Relaxed point defects in LaInO3 (Pnma)

Each is one defect in a periodic cell, named by the atoms that it adds and removes. Nearby atoms may have rearranged, and its site needn't be the most stable one. Unless it was free, the lattice is the bulk crystal's, which may come from another functional.

One interstitial N atom (In16La16NO48, net moment 1 μB), relaxed in r2SCAN with the lattice free:
81
Lattice="0.0277 0.0299 -11.5533 -5.9581 -8.234 -5.7404 -0.0272 16.4677 11.5098" pbc="T T T"
La -5.641 -6.141 -14.492
O -4.742 -3.591 -13.299
La -3.25 -2.044 -11.67
In -5.924 -4.081 -11.551
O -5.644 -2.007 -10.909
O -4.138 -4.583 -10.422
O -4.12 0.576 -10.422
O -1.164 0.514 -9.809
O -2.715 -2.033 -9.345
La -5.618 -6.151 -8.742
In -2.98 0.02 -8.673
La -5.53 2.244 -8.723
O -3.203 2.097 -8.022
O -4.785 4.573 -7.599
O -4.735 -3.686 -7.503
O -4.714 -0.568 -7.465
O -1.799 -0.455 -6.918
O -1.783 4.627 -6.922
O -0.261 2.085 -6.429
La -3.28 -2.018 -5.85
La -3.228 6.239 -5.87
In -5.957 -4.098 -5.758
In -0.009 0.008 -5.769
In -5.938 4.157 -5.795
In -5.935 8.26 -5.777
La -2.641 2.084 -5.701
O -5.686 -2.049 -5.121
O -5.65 6.2 -5.143
O -4.137 0.506 -4.664
O -4.125 3.672 -4.672
O -4.179 -4.575 -4.598
O -4.17 8.775 -4.6
N -1.278 8.912 -4.529
O -1.169 0.519 -4.03
O -1.141 3.699 -4.028
O -2.678 -2.052 -3.53
O -2.678 6.24 -3.542
O -1.009 8.488 -3.274
La -5.614 2.107 -3.058
In -2.946 0.023 -2.912
In -2.969 4.158 -2.906
La -0.235 6.101 -2.86
In -2.963 12.368 -2.921
In -3.109 8.228 -2.776
O -3.216 2.085 -2.253
O -3.287 10.318 -2.226
O -4.705 -0.524 -1.803
O -4.776 4.65 -1.789
O -4.88 7.745 -1.753
O -1.78 4.613 -1.158
O -1.76 12.884 -1.204
O -1.774 -0.472 -1.14
O -1.974 7.832 -0.923
O -0.203 2.062 -0.656
O -0.23 10.317 -0.685
In -5.853 0.057 -0.164
La -3.337 6.138 -0.081
In -0.015 8.236 -0.053
La -2.63 2.061 0.065
La -2.654 10.26 0.079
O -5.737 6.169 0.649
O -4.155 3.643 1.1
O -4.213 8.738 1.144
O -1.183 3.632 1.728
O -1.156 8.751 1.733
O -1.174 11.92 1.689
O -2.718 6.164 2.197
In -2.97 8.227 2.841
In -2.978 12.371 2.82
In -2.956 4.135 2.867
La -0.312 6.17 2.925
La -0.358 14.419 2.908
O -3.258 10.297 3.426
O -4.745 7.731 4.044
O -1.75 7.658 4.507
O -1.826 12.88 4.577
O -0.296 10.361 4.922
La -2.809 10.383 5.746
In -0.028 12.345 5.693
O -1.198 11.857 7.469
La -0.327 14.428 8.705
